Relaxed surfaces of KTl3Cr2V2Cl10F2 (P1)

Miller indices refer to the conventional cell with roughly a = 11.9 Å, b = 6.9 Å, c = 5.9 Å, alpha = 85.5°, beta = 92.0°, gamma = 88.2°. A slab's termination, or an adsorbate's site, needn't be the most stable one. Unless it was free, the lattice is the bulk crystal's, which may come from another functional.

A (2-10) slab (30 Cl, 6 Cr, 6 F, 3 K, 9 Tl and 6 V atoms), relaxed in r2SCAN with the first 24 atoms held:
60
Lattice="5.9254 0 0 -0.669 18.4824 0 0 0 29.9267" pbc="T T F"
F -0.054 3.167 12.358
Tl 5.636 6.894 12.922
Cl 3.069 4.987 13.057
Cl 2.146 13.858 13.185
Cl 4.951 15.937 13.267
Cr 1.346 2.948 13.704
V 4.307 2.938 13.702
Cl 3.118 8.371 14.154
Cl 0.015 10.417 14.218
Cl 5.545 0.885 14.338
Tl 2.354 17.413 14.458
F 2.745 2.747 15.056
Cl -0.094 4.223 15.202
Tl -0.27 13.615 15.472
Cl 2.853 11.468 15.711
Cr 1.422 9.549 15.924
V 4.385 9.556 15.927
Cl -0.016 7.638 16.145
K 2.981 5.508 16.341
Cl 2.79 14.936 16.659
F -0.037 16.46 16.798
Tl 0.397 1.705 17.362
Cl 3.086 18.28 17.496
Cl 2.832 8.669 17.625
Cl 2.029 6.796 7.722
F 5.083 8.52 8
Tl 4.902 11.616 8.634
Cl 2.293 10.094 8.823
Cr 0.588 8.03 9.207
V 3.545 8.005 9.255
Cl 2.479 13.423 9.796
Cl 5.256 15.553 9.752
Cl 4.823 5.952 9.886
Tl 2.02 4.741 10.069
F 1.957 7.554 10.56
Cl 5.091 9.263 10.84
Cl 2.176 16.636 11.246
Cr 0.801 14.651 11.363
Tl 5.162 18.411 11.399
V 3.726 14.706 11.468
Cl 5.253 12.78 11.689
K 2.33 10.789 11.958
Cl 2.776 1.632 12.219
Cl -0.3 10.787 17.675
Cr 1.343 16.234 18.176
V 4.333 16.241 18.154
Cl 3.787 3.124 18.546
Cl 0.698 5.083 18.581
Tl 3.113 12.382 18.676
Cl -0.379 14.17 18.761
F 2.772 16.04 19.486
Cl -0.084 17.538 19.643
Tl 0.338 7.816 19.832
Cl 3.503 6.255 20.043
V 5.023 4.325 20.34
K 3.482 0.605 20.496
Cr 2.056 4.361 20.461
Cl 0.648 2.404 20.602
Cl 0.392 5.682 21.928
Cl 3.526 3.455 22.058

A (-111) slab (30 Cl, 6 Cr, 6 F, 3 K, 9 Tl and 6 V atoms, net moment 2 μB), relaxed in r2SCAN with the first 24 atoms held:
60
Lattice="8.6073 0 0 -2.873 12.7885 0 0 0 28.9363" pbc="T T F"
Cl 7.624 2.329 12.215
Cl 1.39 8.977 12.197
Cl 0.487 5.607 12.322
Cl 3.011 12.128 12.267
Cr 5.003 1.577 12.664
Cr -0.751 8.025 12.725
Cl 2.391 0.852 13.108
Cl 4.156 3.828 13.067
Cl -1.986 10.416 13.12
Cl 5.719 7.061 13.25
Tl 8.217 0.16 14.532
F 4.969 1.33 14.604
Tl 2.596 6.309 14.732
Cl 3.703 9.572 14.831
V 3.205 2.392 14.872
V 6.05 8.823 14.933
Cl -0.202 8.102 15.037
K 0.952 11.316 15.007
F 1.422 3.417 15.141
Tl 6.793 4.688 15.242
Cl 4.017 3.939 16.632
Cl -2.217 10.586 16.614
Cl 2.277 0.949 16.684
Cl 5.487 7.217 16.739
Cl 5.103 6.571 7.65
Cr 2.992 6.456 8.423
Cr -2.791 12.674 8.579
Cl 7.839 2.233 8.729
Cl 0.857 5.499 8.71
Cl 1.94 8.715 8.736
Cl 3.262 12.004 8.712
Tl 0.492 11.306 10.01
Tl 6.417 4.819 10.144
Cl -1.209 8.01 10.37
V 6.847 0.769 10.485
V 1.137 7.186 10.509
F 5.693 12.343 10.483
F 5.039 1.776 10.718
Cl 3.459 6.337 10.72
K 4.537 9.687 10.764
Tl 1.692 3.047 10.9
Cr 1.391 3.16 17.058
Cr 4.243 9.578 17.174
Cl 7.467 2.25 17.307
Cl 0.45 5.327 17.553
Cl 2.109 8.522 17.617
Cl 2.906 11.917 17.773
Tl 4.849 1.945 18.956
F 1.204 2.849 18.991
F 6.387 4.418 19.076
K -2.588 12.687 19.069
V -0.555 3.731 19.324
Tl -0.852 8.09 19.388
V 2.24 10.164 19.391
Cl 4.681 9.635 19.526
Cl 0.023 11.056 19.583
Tl 2.896 6.171 19.688
Cl 7.348 2.005 20.759
Cl 0.244 5.143 20.945
Cl 1.737 8.492 21.061

A (010) slab (20 Cl, 4 Cr, 4 F, 2 K, 6 Tl and 4 V atoms), relaxed in r2SCAN with the first 16 atoms held:
40
Lattice="5.9254 0 0 0.7032 12.022 0 0 0 29.5709" pbc="T T F"
Cl 2.415 3.785 12.846
Tl 4.933 1.879 13.106
Cr 0.719 5.886 13.169
V 3.681 5.893 13.166
Tl 2.337 9.885 13.198
Cl 4.934 8.012 13.485
Cl 2.366 0.693 14.606
Cl 5.207 4.761 14.729
Cl 2.129 6.549 14.965
F 5.872 10.972 15.479
K 2.278 3.47 16.435
Cl 2.773 9.842 16.511
Cr 1.346 11.819 16.548
Cl 5.128 1.762 16.616
V 4.307 11.81 16.554
Tl 5.638 8.075 16.687
Cl 1.663 0.876 7.929
F 5.227 11.117 8.777
Cr 0.049 0.015 9.694
Cl 2.196 9.989 9.847
V 3.671 12.006 9.797
Cl 4.457 1.986 9.899
K 1.543 3.324 9.889
Tl 5.155 8.609 10.172
F 1.394 0.838 10.878
Cl 5.232 5.218 11.362
Cl 2.144 6.987 11.584
Cl 4.953 11.127 11.781
F 2.037 0.68 17.597
Cl 5.989 4.806 18.237
Cl 2.884 6.636 18.328
Cl 5.516 10.958 18.529
Cl 3.154 3.441 19.686
Tl 5.853 1.98 19.758
Cr 1.463 5.622 20.013
V 4.412 5.59 19.984
Cl 5.677 7.737 20.011
Tl 3.053 9.241 19.956
Cl 5.961 4.558 21.575
Cl 2.885 6.491 21.67

A (1-10) slab (20 Cl, 4 Cr, 4 F, 2 K, 6 Tl and 4 V atoms), relaxed in r2SCAN with the first 14 atoms held:
40
Lattice="5.9254 0 0 0.0171 14.0153 0 0 0 25.3939" pbc="T T F"
Cl 4.442 1.711 10.788
Cl 4.173 12.287 11.026
F 1.356 0.266 11.118
Cl 4.248 8.695 11.097
K 1.592 3.291 11.462
Cl 1.443 6.696 11.678
Tl 1.651 10.471 11.759
Tl 4.933 0.008 13.635
Cl 5.238 3.759 13.748
Tl 4.952 7.19 13.924
Cl 2.415 1.799 14.335
F 5.185 10.309 14.281
Cl 2.383 12.257 14.367
Cl 2.087 8.82 14.632
Cl 4.54 7.198 7.888
Tl 4.194 3.488 8.01
F 4.493 13.822 8.439
Cl 1.696 1.735 8.498
Tl 4.454 10.566 8.519
Cl 1.744 5.215 8.604
Cl 1.406 12.281 8.824
Cl 1.46 8.722 8.952
Cr 5.914 0.048 9.726
Cr 0.068 6.923 9.732
V 2.91 0.006 9.762
V 3.002 6.976 9.785
Cl 4.532 5.231 10.623
Cl 2.142 5.238 14.814
V 3.676 3.492 15.645
V 3.627 10.532 15.637
Cr 0.687 3.526 15.69
Cr 0.633 10.52 15.666
Cl 5.21 1.738 16.475
Cl 5.135 12.262 16.619
Cl 4.928 5.251 16.841
Cl 4.846 8.79 16.887
K 2.107 13.93 16.937
F 2.065 10.788 16.962
Tl 2.429 6.959 17.38
Cl 2.137 3.227 17.544
